Relaxed structures: P6/mmm ThIr5(0001) on Fm-3m Ca(111)

4 cells of ThIr5(0001) on 7 of Ca(111), with [2-1-10] along [2-31]; the film is strained by −1.6% and −1.6% in the plane and +1.2% along its normal. The learned potential PET-MAD placed the film on the substrate, for up to three pairs of terminations. DFT then relaxed up to 6 Å on each side of the interface, with the rest of the substrate held and the rest of the film rigid, and the same atoms of each slab alone.

The interface (28 Ca, 60 Ir and 12 Th atoms), relaxed in r2SCAN+rVV10:
100
Lattice="-1.964 10.2052 0 -7.8559 -6.8034 0 0 0 35.84" pbc="T T F"
Ca -7.857 -6.792 6.511
Ca -5.893 -3.39 6.511
Ca -7.857 0.012 6.511
Ca -3.929 0.012 6.511
Ca -5.893 3.413 6.511
Ca -1.965 3.413 6.511
Ca -3.929 6.815 6.511
Ca -7.854 -2.265 9.653
Ca -3.926 -2.265 9.653
Ca -5.89 1.136 9.653
Ca -1.962 1.136 9.653
Ca -7.854 4.538 9.653
Ca -3.926 4.538 9.653
Ca -1.962 7.94 9.653
Ca -3.962 2.278 12.746
Ca -1.953 5.676 12.726
Ca -5.853 -1.175 12.757
Ca -1.929 -1.084 12.772
Ca -7.894 -4.477 13.108
Ca -7.85 2.207 13.082
Ca -5.818 5.687 13.113
Ca -3.946 0.042 15.813
Ca -7.744 -0.669 16.049
Ca -2.616 3.649 16.051
Ca -3.411 7.232 16.078
Ca -5.026 -3 16.995
Ca -0.782 0.609 17.005
Ca -6.057 2.491 16.994
Ir -2.969 -1.092 18.432
Ir -5.462 -0.274 18.416
Ir -3.494 1.468 18.45
Ir -6.897 -4.486 18.622
Ir -7.416 -1.964 18.603
Ir -7.882 0.639 18.587
Ir -1.501 3.103 18.611
Ir -3.966 4.038 18.566
Ir -6.428 4.844 18.631
Ir -4.502 6.567 18.63
Ir -2.482 8.252 18.574
Ir -8.387 3.156 18.655
Ir -3.999 -0.025 20.619
Ir -7.894 -3.383 20.749
Ir -6.82 -0.481 20.691
Ir -8.911 1.67 20.748
Ir -3.033 2.847 20.694
Ir -4.943 5.097 20.75
Th -2.005 5.689 20.674
Ir -3.979 8.088 20.697
Th -4.946 -2.814 20.835
Th -1.013 0.622 20.828
Th -5.947 2.31 20.824
Ir -7.888 4.602 20.757
Ir -6.853 -4.442 22.944
Ir -7.475 -1.918 22.878
Ir -2.938 -1.043 22.922
Ir -5.428 -0.326 22.927
Ir -7.843 0.648 22.913
Ir -3.545 1.466 22.877
Ir -1.508 3.079 22.902
Ir -8.462 3.173 22.909
Ir -3.901 4.056 22.921
Ir -6.41 4.766 22.938
Ir -4.524 6.58 22.875
Ir -2.494 8.171 22.922
Th -4.944 -2.807 24.913
Th -1.016 0.594 24.913
Th -5.926 2.295 24.913
Th -1.998 5.697 24.913
Ir -7.891 -3.362 25.146
Ir -6.913 -0.541 25.146
Ir -3.963 0.04 25.146
Ir -8.873 1.741 25.146
Ir -2.986 2.861 25.146
Ir -7.895 4.562 25.146
Ir -4.945 5.142 25.146
Ir -3.967 7.963 25.146
Ir -6.701 -4.325 27.289
Ir -7.651 -1.865 27.304
Ir -2.773 -0.923 27.289
Ir -5.382 -0.523 27.291
Ir -7.683 0.778 27.289
Ir -3.723 1.536 27.304
Ir -1.454 2.879 27.291
Ir -8.633 3.237 27.304
Ir -3.755 4.18 27.289
Ir -6.364 4.58 27.291
Ir -4.705 6.639 27.304
Ir -2.436 7.982 27.291
Th -4.945 -2.807 29.284
Th -1.017 0.595 29.284
Th -5.927 2.296 29.284
Th -1.999 5.698 29.284
Ir -7.897 -3.398 29.491
Ir -6.905 -0.511 29.49
Ir -3.969 0.004 29.491
Ir -8.879 1.705 29.491
Ir -2.977 2.891 29.49
Ir -7.887 4.592 29.49
Ir -4.951 5.107 29.491
Ir -3.959 7.994 29.49

The strained slab of P6/mmm ThIr5(0001) alone (60 Ir and 12 Th atoms), relaxed in r2SCAN+rVV10:
72
Lattice="-1.964 10.2052 0 -7.8559 -6.8034 0 0 0 24" pbc="T T F"
Ir -6.893 -4.47 6.55
Ir -7.471 -1.942 6.556
Ir -2.851 -0.99 6.551
Ir -5.449 -0.337 6.553
Ir -7.758 0.709 6.554
Ir -3.465 1.431 6.55
Ir -1.485 2.954 6.551
Ir -8.391 3.138 6.55
Ir -3.93 4.048 6.553
Ir -6.392 4.657 6.553
Ir -4.528 6.561 6.556
Ir -2.507 8.188 6.551
Th -4.944 -2.822 8.374
Th -1.996 5.689 8.373
Th -1.008 0.58 8.595
Th -5.919 2.281 8.564
Ir -7.899 -3.402 8.706
Ir -6.902 -0.536 8.706
Ir -3.968 0.009 8.704
Ir -8.88 1.71 8.704
Ir -2.98 2.861 8.704
Ir -7.893 4.564 8.703
Ir -4.948 5.103 8.706
Ir -3.96 7.972 8.706
Ir -7.506 -1.932 10.832
Ir -4.56 6.574 10.831
Ir -6.829 -4.436 10.866
Ir -2.911 -1.044 10.865
Ir -5.425 -0.383 10.866
Ir -7.822 0.654 10.863
Ir -3.593 1.476 10.854
Ir -1.498 3.033 10.865
Ir -8.496 3.174 10.853
Ir -3.882 4.069 10.866
Ir -6.407 4.736 10.863
Ir -2.478 8.121 10.867
Th -4.944 -2.822 12.86
Th -1.016 0.58 12.86
Th -5.926 2.281 12.86
Th -1.998 5.683 12.86
Ir -7.892 -3.376 13.093
Ir -6.914 -0.555 13.093
Ir -3.964 0.026 13.093
Ir -8.874 1.726 13.093
Ir -2.986 2.847 13.093
Ir -7.896 4.548 13.093
Ir -4.946 5.128 13.093
Ir -3.968 7.949 13.093
Ir -6.702 -4.339 15.236
Ir -2.774 -0.937 15.236
Ir -5.382 -0.537 15.239
Ir -7.684 0.764 15.236
Ir -1.454 2.865 15.239
Ir -3.756 4.165 15.236
Ir -6.364 4.566 15.239
Ir -2.436 7.967 15.239
Ir -7.652 -1.88 15.251
Ir -3.724 1.522 15.251
Ir -8.634 3.223 15.251
Ir -4.706 6.625 15.251
Th -4.946 -2.821 17.232
Th -1.018 0.581 17.232
Th -5.928 2.282 17.232
Th -2 5.684 17.232
Ir -7.897 -3.412 17.439
Ir -6.905 -0.525 17.437
Ir -3.969 -0.01 17.439
Ir -8.879 1.691 17.439
Ir -2.977 2.877 17.437
Ir -7.887 4.578 17.437
Ir -4.951 5.093 17.439
Ir -3.959 7.979 17.437

The interface (28 Ca, 60 Ir and 12 Th atoms), relaxed in r2SCAN+rVV10:
100
Lattice="-1.964 10.2052 0 -7.8559 -6.8034 0 0 0 38.4" pbc="T T F"
Ca -7.857 -6.792 7.697
Ca -5.893 -3.39 7.697
Ca -7.857 0.012 7.697
Ca -3.929 0.012 7.697
Ca -5.893 3.413 7.697
Ca -1.965 3.413 7.697
Ca -3.929 6.815 7.697
Ca -7.854 -2.265 10.839
Ca -3.926 -2.265 10.839
Ca -5.89 1.136 10.839
Ca -1.962 1.136 10.839
Ca -7.854 4.538 10.839
Ca -3.926 4.538 10.839
Ca -1.962 7.94 10.839
Ca -7.854 -4.512 14.035
Ca -2.005 -1.161 14.029
Ca -5.881 -1.119 13.998
Ca -7.857 2.332 13.99
Ca -3.963 2.259 14.095
Ca -5.873 5.68 14.123
Ca -1.933 5.697 14.09
Ca -0.181 -0.144 17.188
Ca -7.606 0.273 17.207
Ca -5.79 -3.196 17.379
Ca -2.059 3.262 17.382
Ca -3.913 0.022 17.509
Ca -3.706 6.686 17.618
Ca -5.99 3.601 17.662
Ir -5.901 -0.59 19.545
Ir -1.85 0.6 19.509
Ir -3.576 4.677 19.647
Ir -6.102 5.622 19.65
Ir -7.304 1.729 19.724
Ir -2.226 8.517 19.674
Ir -6.477 -3.094 20.046
Ir -1.094 3.14 19.977
Th -8.652 -0.782 20.385
Th -8.872 4.192 20.382
Th -3.284 -2.176 20.477
Th -4.282 2.227 20.486
Ir -1.294 -0.75 22.013
Ir -6.284 0.746 21.999
Ir -4.819 5.195 21.997
Ir -5.342 -4.313 22.129
Ir -5.628 -1.716 22.128
Ir -8.698 1.725 22.113
Ir -1.798 1.735 22.078
Ir -2.426 4.256 22.107
Ir -6.632 3.334 22.17
Ir -2.886 6.883 22.2
Ir -7.767 -3.228 22.322
Ir -3.77 0.063 22.396
Ir -6.163 -3.04 24.337
Ir -5.451 -0.28 24.345
Ir -2.102 0.329 24.339
Ir -7.239 1.867 24.285
Ir -1.456 3.021 24.324
Ir -6.167 4.856 24.291
Ir -3.414 5.398 24.292
Ir -2.328 8.381 24.292
Th -7.126 -5.87 24.407
Th -3.288 -2.482 24.442
Th -8.325 -0.873 24.418
Th -4.318 2.538 24.425
Ir -5.47 -4.403 26.527
Ir -7.772 -3.11 26.522
Ir -5.504 -1.764 26.527
Ir -1.542 -1.002 26.527
Ir -3.844 0.291 26.522
Ir -6.452 0.699 26.527
Ir -1.576 1.638 26.527
Ir -8.754 1.992 26.522
Ir -6.485 3.339 26.527
Ir -2.524 4.101 26.527
Ir -4.826 5.394 26.522
Ir -2.558 6.74 26.527
Th -7.229 -5.938 28.669
Ir -6.252 -3.1 28.707
Th -3.301 -2.536 28.669
Th -8.211 -0.835 28.669
Ir -5.267 -0.267 28.707
Ir -2.324 0.302 28.707
Ir -7.234 2.003 28.707
Th -4.283 2.567 28.669
Ir -1.339 3.135 28.707
Ir -6.249 4.836 28.707
Ir -3.306 5.404 28.707
Ir -2.321 8.237 28.707
Ir -5.345 -4.299 30.831
Ir -7.741 -3.284 30.829
Ir -5.655 -1.717 30.828
Ir -1.417 -0.897 30.831
Ir -3.813 0.117 30.829
Ir -6.327 0.804 30.831
Ir -1.727 1.685 30.828
Ir -8.723 1.818 30.829
Ir -6.637 3.385 30.828
Ir -2.399 4.206 30.831
Ir -4.795 5.22 30.829
Ir -2.709 6.787 30.828

The strained slab of P6/mmm ThIr5(0001) alone (60 Ir and 12 Th atoms), relaxed in r2SCAN+rVV10:
72
Lattice="-1.964 10.2052 0 -7.8559 -6.8034 0 0 0 24" pbc="T T F"
Ir -5.887 -2.988 6.603
Ir -5.682 -0.392 6.592
Ir -1.959 0.414 6.603
Ir -7.461 1.63 6.583
Ir -1.754 3.01 6.592
Ir -3.533 5.032 6.583
Ir -6.106 5.212 6.599
Ir -2.179 8.614 6.599
Th -8.453 -1.013 6.685
Th -4.525 2.389 6.686
Th -7.061 -5.76 6.858
Th -3.133 -2.358 6.858
Ir -7.755 -3.263 8.602
Ir -3.827 0.138 8.603
Ir -6.634 3.394 8.601
Ir -2.706 6.795 8.601
Ir -6.382 0.774 8.822
Ir -2.455 4.175 8.823
Ir -5.383 -4.315 8.876
Ir -5.637 -1.722 8.868
Ir -1.455 -0.914 8.876
Ir -1.708 1.68 8.868
Ir -8.741 1.889 8.859
Ir -4.814 5.291 8.859
Th -8.188 -0.786 10.87
Th -4.26 2.616 10.871
Th -7.311 -5.967 10.962
Ir -6.405 -3.108 10.956
Th -3.383 -2.565 10.962
Ir -5.198 -0.176 10.953
Ir -2.477 0.294 10.956
Ir -7.165 2.099 10.951
Ir -1.27 3.225 10.953
Ir -6.301 4.707 10.952
Ir -3.237 5.501 10.951
Ir -2.374 8.108 10.952
Ir -5.486 -4.403 13.143
Ir -7.788 -3.11 13.139
Ir -5.519 -1.764 13.143
Ir -1.558 -1.001 13.143
Ir -3.86 0.292 13.139
Ir -6.468 0.7 13.143
Ir -1.591 1.638 13.143
Ir -8.77 1.992 13.139
Ir -6.501 3.339 13.143
Ir -2.54 4.101 13.143
Ir -4.842 5.394 13.139
Ir -2.574 6.741 13.143
Th -7.245 -5.937 15.286
Ir -6.268 -3.1 15.324
Th -3.317 -2.536 15.286
Th -8.227 -0.835 15.286
Ir -5.283 -0.267 15.323
Ir -2.34 0.302 15.324
Ir -7.25 2.003 15.324
Th -4.299 2.567 15.286
Ir -1.355 3.135 15.323
Ir -6.265 4.836 15.323
Ir -3.322 5.405 15.324
Ir -2.337 8.237 15.323
Ir -5.361 -4.298 17.447
Ir -7.757 -3.284 17.446
Ir -5.671 -1.717 17.444
Ir -1.433 -0.897 17.447
Ir -3.829 0.118 17.446
Ir -6.343 0.804 17.447
Ir -1.743 1.685 17.444
Ir -8.739 1.818 17.446
Ir -6.653 3.386 17.444
Ir -2.415 4.206 17.447
Ir -4.811 5.22 17.446
Ir -2.725 6.787 17.444
